Relaxed structures: Fm-3m Au(100) on I-4 ZnGa2Se4(001)

8 cells of Au(100) on 2 of ZnGa2Se4(001), with [010] along [110]; the film is strained by −4.9% and −4.9% in the plane and +7.1% along its normal. The learned potential PET-MAD placed the film on the substrate, for up to three pairs of terminations. DFT then relaxed up to 6 Å on each side of the interface, with the rest of the substrate held and the rest of the film rigid, and the same atoms of each slab alone.

The interface (Au48Ga16Se32Zn8), relaxed in r2SCAN+rVV10:
104
Lattice="5.5327 5.5327 0 -5.5327 5.5327 0 0 0 48" pbc="T T F"
Se -4.54 4.588 7.419
Se 2.216 3.913 7.472
Se -1.926 2.103 7.588
Se -0.997 6.466 7.563
Zn 0.11 1.184 8.084
Ga -1.083 8.781 8.096
Ga 2.524 5.883 8.731
Ga -2.643 5.353 8.9
Se -4.093 6.89 10.287
Se -1.266 3.978 10.36
Se 4.04 4.359 10.37
Se 1.175 7.045 10.384
Zn 2.789 2.804 11.797
Ga -0.041 5.501 11.762
Ga -5.482 5.553 11.792
Zn 2.745 8.27 11.776
Se -4.096 4.238 13.229
Se 1.437 4.238 13.229
Se -1.437 6.827 13.229
Se 4.096 6.827 13.229
Ga 0 2.766 14.499
Ga 0 8.299 14.499
Se -1.472 4.204 15.769
Se 4.061 4.203 15.769
Se -4.061 6.862 15.769
Se 1.472 6.862 15.769
Zn 0 0 17.218
Ga -2.766 2.766 17.218
Ga 2.766 2.766 17.218
Zn 0 5.533 17.218
Se -1.329 1.472 18.667
Se 1.329 4.061 18.667
Se -1.329 7.004 18.667
Se 1.329 9.594 18.667
Ga -2.766 5.533 19.937
Ga 2.766 5.533 19.937
Se 1.295 1.437 21.207
Se -1.295 4.096 21.207
Se 1.295 6.97 21.207
Se -1.295 9.628 21.207
Ga -0.02 0.02 22.635
Zn -2.759 8.294 22.618
Zn -2.813 2.825 22.671
Ga 0.039 5.503 22.673
Se 4.079 6.843 24.041
Se -1.423 6.857 24.043
Se 1.486 4.159 24.141
Se -4.171 4.298 24.151
Ga -0.032 2.736 25.413
Ga -0.034 8.296 25.432
Se -1.486 4.457 26.295
Se 1.715 6.863 26.309
Se 0.492 1.121 27.147
Se -1.68 8.684 27.17
Zn 0.188 5.602 27.711
Ga -2.715 2.979 27.756
Au -1.121 1.647 29.256
Au 4.396 4.434 29.338
Au -3.835 7.159 29.378
Au -1.083 7.164 29.399
Au -3.911 4.354 29.509
Au 1.614 4.373 29.538
Au -1.141 4.404 29.664
Au 1.66 7.103 29.678
Au 0.187 0.214 31.541
Au -2.539 8.48 31.645
Au -2.501 2.955 31.813
Au 0.249 2.957 31.796
Au 3.019 5.702 31.767
Au -2.6 5.762 31.761
Au 0.193 5.784 31.818
Au 0.216 8.545 31.8
Au -1.151 1.574 34.046
Au -3.939 4.367 34.025
Au -1.172 4.359 34.037
Au 1.609 4.353 34.025
Au -3.941 7.114 34.011
Au 1.604 7.122 34.042
Au -1.172 9.888 34.006
Au -1.18 7.136 34.05
Au -2.554 2.97 36.279
Au 0.212 2.97 36.279
Au -5.321 5.736 36.279
Au -2.554 5.736 36.279
Au 0.212 5.736 36.279
Au 2.978 5.736 36.279
Au -2.554 8.503 36.279
Au 0.212 8.503 36.279
Au -1.176 1.578 38.494
Au -3.942 4.345 38.494
Au -1.176 4.345 38.494
Au 1.591 4.345 38.494
Au -3.942 7.111 38.494
Au -1.176 7.111 38.494
Au 1.591 7.111 38.494
Au -1.176 9.877 38.494
Au -2.557 2.963 40.722
Au 0.209 2.963 40.722
Au -5.324 5.729 40.722
Au -2.557 5.729 40.722
Au 0.209 5.729 40.722
Au 2.975 5.729 40.722
Au -2.557 8.495 40.722
Au 0.209 8.495 40.722

The strained slab of Fm-3m Au(100) alone (Au48), relaxed in r2SCAN+rVV10:
48
Lattice="5.5327 5.5327 0 -5.5327 5.5327 0 0 0 25.6" pbc="T T F"
Au -1.151 1.587 7.192
Au -3.917 4.353 7.192
Au -1.151 4.353 7.192
Au 1.615 4.353 7.193
Au -3.917 7.12 7.192
Au -1.151 7.12 7.193
Au 1.615 7.12 7.192
Au -1.151 9.886 7.192
Au -2.535 2.971 9.397
Au 0.232 2.97 9.397
Au -5.302 5.736 9.397
Au -2.536 5.737 9.397
Au 0.231 5.736 9.397
Au 2.997 5.737 9.397
Au -2.535 8.503 9.398
Au 0.231 8.503 9.397
Au -1.154 1.588 11.662
Au -3.92 4.356 11.662
Au -1.153 4.354 11.662
Au 1.613 4.356 11.662
Au -3.921 7.122 11.662
Au -1.154 7.12 11.662
Au 1.612 7.122 11.661
Au -1.153 9.887 11.662
Au -2.538 2.973 13.9
Au 0.229 2.973 13.9
Au -5.304 5.739 13.9
Au -2.537 5.739 13.9
Au 0.229 5.739 13.9
Au 2.995 5.739 13.9
Au -2.538 8.506 13.9
Au 0.229 8.506 13.9
Au -1.159 1.582 16.115
Au -3.925 4.348 16.115
Au -1.159 4.348 16.115
Au 1.607 4.348 16.115
Au -3.925 7.114 16.115
Au -1.159 7.114 16.115
Au 1.607 7.114 16.115
Au -1.159 9.881 16.115
Au -2.54 2.966 18.343
Au 0.226 2.966 18.343
Au -5.307 5.732 18.343
Au -2.54 5.732 18.343
Au 0.226 5.732 18.343
Au 2.992 5.732 18.343
Au -2.54 8.499 18.343
Au 0.226 8.499 18.343

The interface (Au48Ga16Se32Zn8), relaxed in r2SCAN+rVV10:
104
Lattice="5.5327 5.5327 0 -5.5327 5.5327 0 0 0 48" pbc="T T F"
Se -1.378 4.205 7.42
Se -4.153 6.859 7.421
Ga 2.783 5.561 7.504
Se 1.196 7.089 7.615
Se -1.2 9.527 7.617
Zn 2.554 2.568 9.035
Zn -2.559 2.982 9.041
Ga -0.213 5.385 9.018
Ga -5.312 5.685 9.025
Se 1.421 4.256 10.45
Se 4.109 6.813 10.446
Se -4.074 4.233 10.503
Se -1.457 6.838 10.491
Ga -0.002 8.298 11.748
Ga 0 2.767 11.755
Se -1.472 4.204 13.009
Se 4.061 4.203 13.009
Se -4.061 6.862 13.009
Se 1.472 6.862 13.009
Zn 0 0 14.458
Ga -2.766 2.766 14.458
Ga 2.766 2.766 14.458
Zn 0 5.533 14.458
Se -1.329 1.472 15.907
Se 1.329 4.061 15.907
Se -1.329 7.004 15.907
Se 1.329 9.594 15.907
Ga -2.766 5.533 17.177
Ga 2.766 5.533 17.177
Se 1.295 1.437 18.447
Se -1.295 4.096 18.447
Se 1.295 6.97 18.447
Se -1.295 9.628 18.447
Ga 0 0 19.896
Zn -2.766 2.766 19.896
Zn 2.766 2.766 19.896
Ga 0 5.533 19.896
Se -4.096 4.238 21.345
Se 1.437 4.238 21.345
Se -1.437 6.827 21.345
Se 4.096 6.827 21.345
Ga -0.004 2.77 22.611
Ga 0.006 8.293 22.629
Se 4.021 4.21 23.845
Se -1.486 4.196 23.881
Se 1.489 6.808 23.851
Se -4.071 6.873 23.897
Zn 0.057 5.413 25.326
Zn 5.413 5.592 25.302
Ga 2.819 8.194 25.327
Ga 2.683 2.837 25.353
Se -1.334 6.972 26.65
Se 1.216 9.504 26.606
Se -1.096 1.701 26.796
Se 1.751 4.495 26.805
Ga -2.847 5.46 27.804
Au 1.244 3.967 29.285
Au 3.996 6.8 29.316
Au -1.514 4.065 29.463
Au -4.267 6.746 29.467
Au 4.015 4.054 29.552
Au 1.26 6.745 29.551
Au -1.46 6.86 29.626
Au 1.214 9.48 29.575
Au -0.091 2.673 31.546
Au 2.637 2.682 31.737
Au -0.087 5.402 31.744
Au 2.674 5.441 31.704
Au 5.421 5.462 31.722
Au 2.7 8.188 31.716
Au -2.869 5.431 31.823
Au -0.097 8.201 31.802
Au 1.278 1.306 34.014
Au -1.464 4.052 34.017
Au 1.292 4.062 33.97
Au 4.05 4.075 34.022
Au -1.473 6.833 34.011
Au 1.301 6.821 34.021
Au 4.064 6.837 33.963
Au 1.289 9.593 34.002
Au -0.092 2.683 36.252
Au 2.675 2.683 36.252
Au -2.858 5.449 36.252
Au -0.092 5.449 36.252
Au 2.675 5.449 36.252
Au 5.441 5.449 36.252
Au -0.091 8.215 36.252
Au 2.675 8.215 36.252
Au 1.287 1.291 38.468
Au -1.479 4.057 38.468
Au 1.287 4.057 38.468
Au 4.053 4.057 38.468
Au -1.479 6.824 38.468
Au 1.287 6.824 38.468
Au 4.053 6.824 38.468
Au 1.287 9.59 38.468
Au -0.094 2.675 40.695
Au 2.672 2.675 40.695
Au -2.861 5.442 40.695
Au -0.094 5.442 40.695
Au 2.672 5.442 40.695
Au 5.438 5.442 40.695
Au -0.094 8.208 40.695
Au 2.672 8.208 40.695
